Relaxed structures: amorphous Si46Sr27Zr20Al7 oxynitride with 41% N

A learned potential made each cell by melting and quenching, and DFT then relaxed it at 0 K.

A cell of the glass, with its volume free (Al3N23O33Si18Sr11Zr8), relaxed in r2SCAN+rVV10:
96
Lattice="10.962 0 0 0 10.962 0 0 0 10.962" pbc="T T T"
Sr 1.305 2.827 0.082
Si 3.78 4.832 0.123
Si 2.106 10.685 0.196
Sr 9.268 0.383 0.318
N 8.69 8.868 0.587
O 2.387 4.932 0.907
Si 6.444 5.977 0.993
N 0.767 0.175 1.112
O 4.779 5.683 1.127
Si 9.876 7.846 1.106
O 3.494 10.874 1.128
Si 7.079 8.918 1.187
Si 6.932 3.094 1.487
Zr 9.29 4.465 1.811
Zr 0.911 6.091 1.829
O 0.285 4.142 1.885
N 7.158 4.73 1.925
N 6.725 7.396 1.85
O 8.365 2.345 2.012
O 0.068 8.608 2.041
N 9.631 6.461 2.122
O 6.892 10.19 2.23
O 5.638 2.49 2.29
O 2.512 7.136 2.338
Si 0.462 10.183 2.512
Si 3.521 10.45 2.732
N 4.372 8.999 3.08
N 1.987 9.83 3.348
N 10.216 0.009 3.422
Sr 4.189 5.17 3.445
Si 2.893 8.256 3.469
N 4.259 0.651 3.639
Zr 7.697 6.779 3.726
Si 5.327 1.921 3.834
O 9.192 4.154 3.94
Zr 9.277 1.559 4.038
O 0.792 5.428 4.125
Zr 5.951 10.02 4.053
N 6.813 1.21 4.422
O 0.17 2.682 4.428
O 6.258 5.708 4.468
O 6.874 8.395 4.623
Si 10.655 4.218 4.703
N 4.52 3.055 4.841
N 2.833 7.324 4.881
Sr 2.22 1.596 4.978
Si 1.569 6.312 5.364
O 8.705 6.57 5.502
Sr 7.706 4.448 6.034
O 4.527 9.7 6.001
Si 7.199 1.187 6.094
O 0.464 7.221 6.137
Sr 5.187 7.172 6.102
N 8.881 1.335 6.238
O 10.379 4.546 6.228
O 2.303 5.156 6.242
Si 4.857 3.244 6.479
Sr 1.955 9.198 6.55
O 6.775 10.681 6.733
O 6.286 2.363 6.793
Al 9.77 7.139 6.765
O 5.361 4.756 6.992
N 1.811 0.689 7.21
O 9.097 8.732 7.163
Si 5.385 10.005 7.35
Zr 9.348 10.603 7.743
N 3.906 2.885 7.86
Sr 9.959 3.197 8.05
O 5.636 8.577 8.079
Al 3.266 1.204 8.238
Zr 2.343 5.417 8.27
O 4.675 0.089 8.383
O 9.709 6.405 8.435
O 7.599 4.085 8.481
O 2.113 7.414 8.562
N 0.299 9.72 8.644
Si 1 0.323 8.676
O 10.61 1.212 9.061
Zr 5.386 4.001 9.061
Sr 7.783 8.11 9.242
O 8.154 10.687 9.196
N 0.797 4.71 9.26
N 3.977 5.493 9.537
Al 0.991 8.336 9.639
N 2.288 0.753 9.809
Si 10.467 5.717 9.75
Si 7.792 4.412 10.08
Sr 4.279 7.936 10.194
N 6.768 5.789 10.287
N 9.408 4.585 10.568
N 6.914 2.992 10.727
O 2.184 9.102 10.72
Sr 5.503 0.673 10.763
O 4.151 3.272 10.787
N 0.005 7.086 10.796
O 6.111 9.278 10.881

A cell of the glass, with its volume free (Al3N25O36Si20Sr11Zr9), relaxed in r2SCAN+rVV10:
104
Lattice="11.1977 0 0 0 11.1977 0 0 0 11.1977" pbc="T T T"
Al 10.456 1.874 0.102
Zr 3.983 6.947 0.263
O 0.072 3.409 0.398
Si 3.625 10.396 0.39
Sr 2.524 3.592 0.502
O 3.298 8.824 0.87
O 7.912 11.161 0.948
N 8.717 6.767 1.192
Si 7.189 6.095 1.296
N 5.757 7.11 1.53
N 9.804 9.25 1.503
N 4.005 0.36 1.559
Sr 6.452 2.337 1.579
N 10.339 0.964 1.706
N 3.292 5.75 1.756
Si 9.331 10.837 1.948
Sr 1.008 7.892 2.136
Sr 1.463 0.393 2.197
Si 8.959 8.019 2.312
N 6.885 4.829 2.369
Zr 4.891 5.354 2.894
Si 5.869 8.161 2.893
Si 4.713 0.009 3.042
O 1.857 2.626 3.106
Sr 10.502 3.092 3.068
O 0.261 5.614 3.089
N 7.501 8.301 3.217
O 4.408 3.311 3.326
N 4.8 9.486 3.264
O 6.128 0.692 3.421
O 9.931 7.614 3.694
N 8.993 10.617 3.693
N 7.789 2.839 3.898
Si 7.536 4.484 3.923
Si 3.185 2.405 3.988
O 3.603 0.775 4.133
N 4.867 7.145 4.072
O 0.702 10.556 4.087
O 9.04 5.157 4.203
Si 10.391 6.089 4.214
O 2.345 8.247 4.337
Si 3.901 8.555 4.404
Si 10.424 10.855 4.635
Zr 7.865 1.032 4.715
Sr 2.234 5.583 4.752
N 10.129 1.298 5.075
N 6.413 5.114 5.078
Zr 8.265 8.848 5.107
O 3.084 2.951 5.526
Si 5.546 6.507 5.597
N 11.184 5.962 5.707
O 4.273 9.349 5.844
O 10.275 9.637 5.834
Sr 5.485 2.998 6.039
N 7.044 10.439 5.968
N 6.511 7.808 6.072
Sr 2.052 10.461 6.121
O 8.988 7.403 6.322
Si 5.854 9.288 6.435
N 4.136 6.251 6.502
O 7.521 1.841 6.642
Si 10.661 1.818 6.58
O 1.073 1.573 6.779
O 10.385 3.465 6.862
Si 0.046 4.928 7.072
Sr 8.217 5.304 7.088
Zr 10.638 7.931 7.196
O 9.966 0.74 7.581
Zr 2.479 2.778 7.637
N 1.614 4.615 7.594
O 1.427 7.665 7.786
Zr 6.953 0.404 7.884
O 5.103 1.198 7.907
O 4.223 3.767 7.979
O 5.773 9.631 8.019
Zr 3.014 6.199 8.112
O 10.442 5.827 8.181
O 1.875 10.565 8.54
O 6.186 5.046 8.743
N 10.602 9.306 8.792
Si 10.159 11.016 8.93
O 8.223 6.662 9.211
Si 4.827 4.249 9.419
O 3.401 8.032 9.351
Al 4.869 9.041 9.37
N 8.509 10.97 9.409
N 2.721 1.798 9.542
Zr 1.391 8.759 9.581
Si 1.651 0.504 9.71
Al 4.659 1.226 9.681
Si 6.765 6.27 9.693
N 11.18 0.786 9.931
N 3.768 5.43 9.991
O 5.865 7.621 9.968
O 6.492 1.103 10.07
N 4.526 10.568 10.218
O 4.956 3.006 10.453
Sr 8.621 8.725 10.494
Si 7.947 0.748 10.663
Sr 10.34 5.518 10.688
O 8.728 2.157 10.907
O 0.879 7.369 10.889
O 6.799 5.394 11.064
O 1.983 10.691 11.077

A cell of the glass, with its volume free (Al3N25O35Si20Sr12Zr8), relaxed in r2SCAN+rVV10:
103
Lattice="11.2138 0 0 0 11.2138 0 0 0 11.2138" pbc="T T T"
Si 7.269 11.073 0.008
Sr 3.341 0.911 0.105
O 4.781 2.82 0.428
O 6.897 9.551 0.473
O 5.698 7.114 0.636
Zr 8.14 4.533 0.738
Al 10.463 6.938 0.936
O 7.883 0.883 1.113
O 9.418 3.083 1.126
Sr 0.629 3.181 1.169
Sr 4.254 5.1 1.285
O 10.688 8.602 1.296
O 0.402 5.698 1.473
N 8.837 6.289 1.525
N 2.7 8.897 1.514
Zr 5.206 8.832 1.589
N 1.735 0.522 2.026
O 4.305 10.91 2.298
Si 2.754 10.435 2.436
O 7.023 4.445 2.514
Si 0.749 5.633 3.022
Si 2.628 8.036 3.047
O 1.693 4.363 3.233
N 4.087 7.258 3.157
Sr 8.655 1.862 3.327
Si 1.229 1.112 3.471
O 11.135 1.994 3.526
O 4.575 3.947 3.543
Zr 8.263 6.209 3.513
O 1.435 7.045 3.495
N 6.111 8.938 3.494
Sr 10.554 9.143 3.567
O 10.508 5.804 3.77
N 2.304 9.527 3.825
O 8.469 10.686 3.771
Si 6.089 4.433 3.933
Sr 4.828 1.553 4.177
N 6.262 6.103 4.317
Si 5.364 7.553 4.266
O 8.407 8.101 4.263
Si 7.503 9.514 4.279
N 2.08 0.801 4.853
N 6.793 3.284 4.924
Sr 3.073 5.008 5.159
Si 2.039 10.344 5.294
N 8.82 5.247 5.494
Si 10.441 5.901 5.484
N 10.587 7.544 5.842
O 4.984 7.998 5.819
O 7.06 9.847 5.846
O 0.463 10.017 5.752
O 9.065 2.467 6.037
Si 8.022 3.753 6.033
N 0.556 4.961 5.99
Sr 0.303 2.402 6.07
O 5.296 0.838 6.471
N 3.055 9.877 6.539
Zr 5.162 9.998 6.74
Sr 8.092 7.57 6.835
Si 10.947 8.855 6.795
O 4.432 4.905 7.232
O 2.856 2.548 7.297
O 9.607 9.533 7.416
Sr 8.386 0.413 7.511
Si 0.483 5.175 7.642
Al 4.322 1.646 7.733
N 7.317 3.981 7.687
Sr 3.833 7.227 7.917
O 0.466 0.571 7.972
O 10.248 5.88 8.002
O 0.826 8.789 8.045
Si 5.715 4.533 8.203
Zr 1.958 10.493 8.218
O 0.579 3.653 8.311
N 1.834 5.815 8.438
N 5.869 9.275 8.6
N 3.881 0.102 8.706
Zr 2.735 3.812 8.92
N 4.97 3.014 8.95
N 9.358 2.361 9.067
Si 8.238 3.624 9.15
N 5.891 6.021 9.116
Zr 0.062 1.908 9.377
Si 9.693 6.291 9.496
O 8.609 7.565 9.46
Si 5.048 10.454 9.605
N 8.824 4.979 10.015
Si 1.497 6.267 10.077
Zr 6.561 7.628 10.053
O 8.476 11.14 10.12
O 1.928 2.451 10.194
O 2.539 7.528 10.335
Sr 10.412 9.564 10.304
O 1.75 10.07 10.313
N 5.884 0.564 10.415
Si 5.755 2.374 10.412
N 11.081 6.736 10.369
N 7.306 2.998 10.499
O 2.284 5.009 10.823
N 4.332 9.51 10.827
Al 8.964 1.714 11.022
Si 2.752 8.984 11.014
O 10.713 1.145 11.114

A cell of the glass, with its volume free (Al3N23O35Si19Sr11Zr8), relaxed in r2SCAN+rVV10:
99
Lattice="11.0616 0 0 0 11.0616 0 0 0 11.0616" pbc="T T T"
Si 10.33 3.4 0.015
N 7.822 6.141 0.018
O 11.017 5.023 0.131
O 1.083 7.584 0.175
Sr 0.061 9.769 0.186
O 0.492 2.312 0.264
N 6.427 3.93 0.306
Al 6.501 7.346 0.342
O 3.665 9.287 0.514
O 2.873 0.734 0.639
Si 4.225 10.78 0.834
Si 0.571 6.346 1.061
N 9.181 3.286 1.225
Al 8.035 4.718 1.183
O 2.834 3.438 1.538
Sr 4.59 5.184 1.544
Sr 6.45 1.955 1.823
O 9.49 10.05 1.845
Zr 1.65 1.772 1.884
O 10.367 6.972 1.978
O 5.733 7.49 1.982
N 1.901 5.958 2.057
Sr 7.095 9.809 2.058
N 4.766 10.756 2.478
Sr 2.881 8.342 2.617
Si 2.042 4.44 2.679
O 0.739 3.488 2.956
N 8.539 5.272 2.953
O 8.391 0.993 3.111
N 11.026 0.885 3.209
Zr 9.639 2.899 3.237
Si 9.62 10.957 3.155
Si 9.384 6.722 3.272
N 2.537 0.944 3.579
N 8.145 7.88 3.696
Si 4.141 0.436 3.847
O 7.508 3.137 3.857
O 3.088 4.333 3.926
N 5.901 5.223 3.927
Zr 6.097 7.267 3.947
O 1.123 9.569 4.03
O 5.117 1.776 4.081
Si 1.194 0.161 4.222
Si 7.515 4.729 4.216
O 4.131 7.324 4.632
N 10.323 6.626 4.742
N 9.358 10.134 4.651
Zr 4.774 3.611 4.868
N 9.941 3.706 5.07
Si 8.126 8.97 5.058
O 4.021 10.633 5.236
Zr 10.817 8.636 5.303
N 6.473 9.157 5.302
Sr 7.609 1.393 5.577
Sr 1.204 3.036 5.655
Si 9.795 5.26 5.683
O 1.051 0.545 5.788
N 7.941 5.411 5.832
O 2.173 6.366 6.147
Si 3.784 6.801 6.144
N 3.568 2.933 6.358
O 6.36 3.383 6.398
O 8.85 8.572 6.508
N 4.796 5.426 6.701
Zr 5.11 9.801 6.706
Si 6.645 4.907 6.977
O 10.875 5.357 7.033
O 5.762 0.686 7.145
O 3.923 8.095 7.107
N 0.328 9.312 7.077
Al 4.367 1.688 7.443
O 9.088 1.291 7.518
Si 3.813 4.166 7.544
Si 1.378 5.787 7.48
Zr 1.331 0.072 7.77
O 0.693 2.093 7.955
Zr 9.192 10 8.127
O 3.166 0.648 8.179
N 2.378 4.701 8.24
O 1.084 7.013 8.514
Si 10.229 1.86 8.561
O 4.591 3.119 8.629
N 7.041 4.986 8.597
Si 0.466 8.52 8.581
O 5.347 9.465 8.789
O 10.638 0.283 9.139
Sr 7.083 2.28 9.182
Sr 9.485 5.996 9.226
O 1.601 9.528 9.218
O 7.627 10.707 9.188
N 9.991 8.593 9.282
N 9.696 3.119 9.525
Sr 3.44 7.925 9.64
Sr 2.47 2.686 9.886
Si 6.267 10.151 9.941
Si 6.582 5.211 10.207
O 5.3 6.341 10.482
O 6.832 8.933 10.899
N 5.597 0.264 10.968

A cell of the glass, with its volume free (Al2N24O34Si19Sr11Zr9), relaxed in r2SCAN+rVV10:
99
Lattice="11.14 0 0 0 11.14 0 0 0 11.14" pbc="T T T"
O 8.401 6.245 0.296
N 10.772 1.532 0.462
Si 1.148 2.256 0.46
N 8.359 3.602 0.472
Si 7.185 7.442 0.496
N 0.901 8.193 0.487
N 4.737 3.196 0.612
O 5.482 9.977 0.643
Si 7.087 10.253 0.567
N 2.189 5.62 0.733
N 8.046 8.868 0.652
Si 9.012 4.956 1.164
N 1.985 0.902 1.264
N 10.609 5.205 1.622
N 1.554 3.288 1.788
O 10.891 10.05 1.83
Si 1.11 4.93 1.852
O 6.389 7.06 1.873
Al 0.134 0.576 1.963
Si 0.676 8.713 2.039
O 7.389 10.996 2.078
Si 5.092 3.115 2.29
Sr 4.391 8.633 2.281
Si 2.339 1.973 2.615
O 8.418 5.124 2.724
O 6.36 2.093 2.754
O 5.359 4.621 2.897
O 2.012 8.959 2.962
N 3.832 2.421 3.23
O 10.918 7.859 3.166
Si 6.475 0.498 3.3
O 10.342 1.075 3.382
O 1.254 5.402 3.428
Sr 8.97 9.54 3.438
O 4.97 11 3.537
Zr 6.769 6.003 3.61
Zr 10.313 5.847 3.716
Sr 8.572 2.744 3.848
N 1.724 1.178 4.041
O 5.661 7.536 4.386
Sr 3.297 4.688 4.569
N 7.443 0.306 4.652
Si 0.188 0.738 4.698
O 8.563 6.899 4.658
Zr 3.657 0.848 4.827
O 3.129 7.314 4.874
Zr 1.209 8.446 4.874
N 0.166 10.178 4.964
O 9.842 4.468 5.095
O 6.697 4.676 5.125
Si 4.565 7.574 5.573
O 0.081 6.846 5.659
O 10.727 1.658 5.975
O 3.341 2.559 5.995
Si 7.099 0.838 6.225
O 5.403 1.22 6.297
N 7.669 2.481 6.309
O 4.654 8.995 6.325
Zr 9.244 6.162 6.536
Si 6.866 3.984 6.572
O 2.974 10.937 6.58
O 4.984 6.366 6.651
O 1.815 8.398 7.021
Si 4.5 2.353 7.163
N 2.662 5.117 7.155
Sr 10.409 10.417 7.213
Zr 9.4 3.076 7.259
N 5.324 3.839 7.376
N 8.025 4.777 7.539
Zr 1.188 6.391 7.512
N 7.601 10.973 7.494
O 10.81 4.92 7.609
Al 3.362 9.152 7.593
Sr 1.386 2.992 7.679
Si 4.262 5.253 7.682
O 9.159 7.704 7.711
Sr 6.765 8.592 7.934
Si 2.709 0.432 8.098
O 1.13 0.676 8.302
N 3.698 1.763 8.5
O 4.342 8.07 8.597
N 9.029 1.894 8.86
Si 8.333 0.127 9.023
O 3.102 10.281 9.019
N 4.322 5.487 9.396
O 1.397 6.8 9.478
N 9.62 10.278 9.47
Sr 6.823 4.653 9.894
Si 4.655 7.154 9.878
O 1.732 2.963 10.249
N 6.287 7.215 10.226
Sr 9.818 7.935 10.176
Sr 0.757 10.532 10.39
N 7.328 0.347 10.491
Sr 4.587 0.749 10.726
Zr 3.306 4.211 10.815
Zr 8.884 1.845 10.916
Si 1.965 7.078 11.009
O 3.554 7.63 11.027

A cell of the glass, with its volume free (Al3N23O33Si18Sr11Zr8), relaxed in r2SCAN+rVV10:
96
Lattice="10.9631 0 0 0 10.9631 0 0 0 10.9631" pbc="T T T"
Al 2.992 6.117 0.034
O 9.034 4.019 0.09
N 10.73 7.739 0.328
Sr 6.292 3.792 0.446
N 1.725 4.778 0.382
Si 0.564 0.609 0.463
N 1.919 1.692 0.498
Si 2.59 3.274 0.48
Zr 10.773 5.578 0.56
N 4.708 6.033 0.714
O 5.745 10.316 0.725
N 1.094 10.004 1.013
Si 6.617 0.692 1.162
N 10.215 1.315 1.272
Sr 3.527 10.788 1.534
O 3.285 3.244 2.023
N 5.556 1.677 2.096
O 7.809 0.095 2.188
Al 5.477 6.017 2.319
O 7.248 6.084 2.261
O 0.64 6.715 2.507
Zr 0.013 8.738 2.526
Si 9.295 0.746 2.567
O 10.5 4.452 2.599
O 9.116 8.372 2.684
Si 4.654 2.873 2.858
O 5.501 4.292 2.934
O 5.363 7.618 3.171
Sr 0.721 2.444 3.286
O 10.289 10.666 3.367
Si 0.333 5.517 3.541
Zr 7.466 7.741 3.479
O 8.951 1.966 3.574
Sr 8.157 4.282 3.707
O 3.619 9.68 3.651
O 3.107 7.05 3.905
O 1.738 4.871 4.162
Si 4.184 8.253 4.169
Sr 6.675 1.02 4.369
O 4.295 2.34 4.379
O 0.446 8.563 4.644
O 7.053 9.511 4.647
N 10.46 5.954 4.918
Si 2.718 5.954 5.044
N 7.737 6.604 5.087
O 4.019 5.083 5.456
O 1.724 2.14 5.61
Si 0.377 7.311 5.71
Sr 9.567 9.869 5.701
N 4.71 8.365 5.8
Sr 3.055 10.763 5.777
O 7.492 2.596 6.003
Si 9.109 6.265 5.987
Si 6.062 9.389 5.984
Zr 3.614 3.125 6.221
O 10.202 2.574 6.278
N 1.854 6.734 6.28
O 5.609 10.914 6.301
Si 0.608 1.759 6.806
Sr 5.947 6.064 6.843
Si 8.725 3.151 6.885
N 10.065 7.449 6.878
N 8.762 4.884 6.955
N 0.627 0.086 7.058
O 7.106 8.775 7.101
O 3.623 1.521 7.508
Sr 0.463 4.828 7.506
O 2.674 4.238 7.609
O 5.06 3.782 7.715
Sr 6.21 1.587 8.189
O 1.047 2.494 8.18
Sr 3.038 8.067 8.244
N 9.286 10.013 8.286
N 8.605 2.796 8.54
Si 7.77 9.336 8.517
Si 10.897 10.496 8.555
Si 3.845 4.29 8.758
N 0.828 9.093 9.134
O 6.617 10.318 9.077
Zr 8.466 4.881 9.165
N 3.858 5.911 9.244
Zr 10.029 7.808 9.17
Zr 2.47 1.35 9.253
O 8.05 7.982 9.381
N 10.305 5.792 9.479
N 6.611 5.54 9.561
O 5.196 8.08 9.747
O 3.739 10.643 9.723
N 0.125 0.687 9.79
N 3.615 3.111 10.025
Si 5.309 6.464 10.108
Al 5.287 9.794 10.069
Zr 9.176 2.034 10.399
Si 1.101 8.713 10.808
N 7.306 1.548 10.854
O 2.463 7.803 10.864
